Relaxed structures from a DFT study of the aqueous oxidation of the Si-Si bond of Si(SiH3)(OH)2-SiH3 (a cluster model of silicon) by H2O2 with HCl; 3 further explicit waters, its parts already together, multistep oxidation

They can include metastable forms and fragments. Learned potentials proposed many of the starting structures.

The reactants' complex (1 Cl, 17 H, 7 O and 3 Si atoms, singlet), relaxed in B3LYP-D4 in a continuum of water:
28
pbc="F F F"
O -1.03 -0.219 -0.756
Si -0.122 -1.381 0.024
O 0.772 -0.729 1.267
Si 1.484 -2.25 -1.459
Si -1.712 -2.898 0.867
O -2.573 1.531 0.604
O -1.573 2.204 1.387
Cl -0.959 0.201 3.556
O 2.381 1.414 0.933
O 0.189 1.598 -2.376
O 0.518 2.796 -0.054
H -0.586 0.379 -1.408
H 0.26 -0.442 2.077
H 2.276 -3.322 -0.802
H 0.828 -2.816 -2.668
H 2.412 -1.167 -1.887
H -2.177 -3.796 -0.224
H -2.892 -2.177 1.411
H -1.119 -3.736 1.941
H -2.041 0.869 0.083
H -1.383 1.565 2.142
H -0.302 2.557 0.5
H 1.324 2.262 0.35
H 3.083 1.231 0.288
H 1.018 1.332 -2.807
H -0.348 2.018 -3.068
H 1.898 0.555 1.056
H 0.376 2.422 -0.978

The products' complex (1 Cl, 17 H, 7 O and 3 Si atoms, singlet), relaxed in B3LYP-D4 in a continuum of water:
28
pbc="F F F"
O 1.9 0.599 1.285
Si 0.998 1.371 0.156
O -0.469 1.842 0.701
Si 2.173 3.248 -0.587
Si 1.635 -0.81 -1.944
O -0.783 -3.182 0.467
O 0.743 0.326 -1.118
Cl 0.644 -1.753 2.847
O -2.573 -1.384 0.163
O -1.945 0.05 -1.859
O -1.819 0.012 2.22
H 1.526 -0.175 1.781
H -1.009 1.234 1.265
H 2.472 4.165 0.545
H 1.371 3.983 -1.599
H 3.454 2.828 -1.213
H 0.983 -1.009 -3.256
H 1.646 -2.084 -1.186
H 3.022 -0.32 -2.122
H -0.172 -3.277 -0.281
H -1.867 -2.136 0.207
H -0.24 -2.79 1.197
H -2.393 -0.814 0.983
H -2.359 -0.8 -0.66
H -1.016 0.294 -1.655
H -2.433 0.888 -1.891
H -2.401 0.242 2.962
H -1.089 -0.548 2.592

An intermediate (1 Cl, 17 H, 7 O and 3 Si atoms, singlet), relaxed in B3LYP-D4 in a continuum of water:
28
pbc="F F F"
O 0.35 1.363 0.978
Si -0.704 0.011 0.977
O 0.116 -0.233 -0.879
Si -2.753 0.236 -0.17
Si 0.288 -2.02 1.629
O -1.521 0.416 2.489
O -0.568 0.463 3.6
Cl 3.395 2.883 -1.802
O 2.747 -0.073 -1.01
O -0.598 -2.396 -2.281
O 0.622 2.966 -0.923
H 0.346 1.87 1.806
H 1.118 -0.163 -0.95
H -2.943 -0.883 -1.133
H -3.936 0.277 0.727
H -2.721 1.502 -0.953
H -0.217 -2.518 2.937
H 1.767 -1.879 1.727
H 0.013 -3.073 0.613
H 0.509 2.276 -0.134
H -0.156 -1.04 -1.4
H 1.603 2.939 -1.258
H 3.12 -0.673 -1.675
H 3.023 0.831 -1.296
H -0.49 -3.167 -1.701
H -1.554 -2.35 -2.445
H -0.908 -0.238 4.185
H 0.05 2.676 -1.658
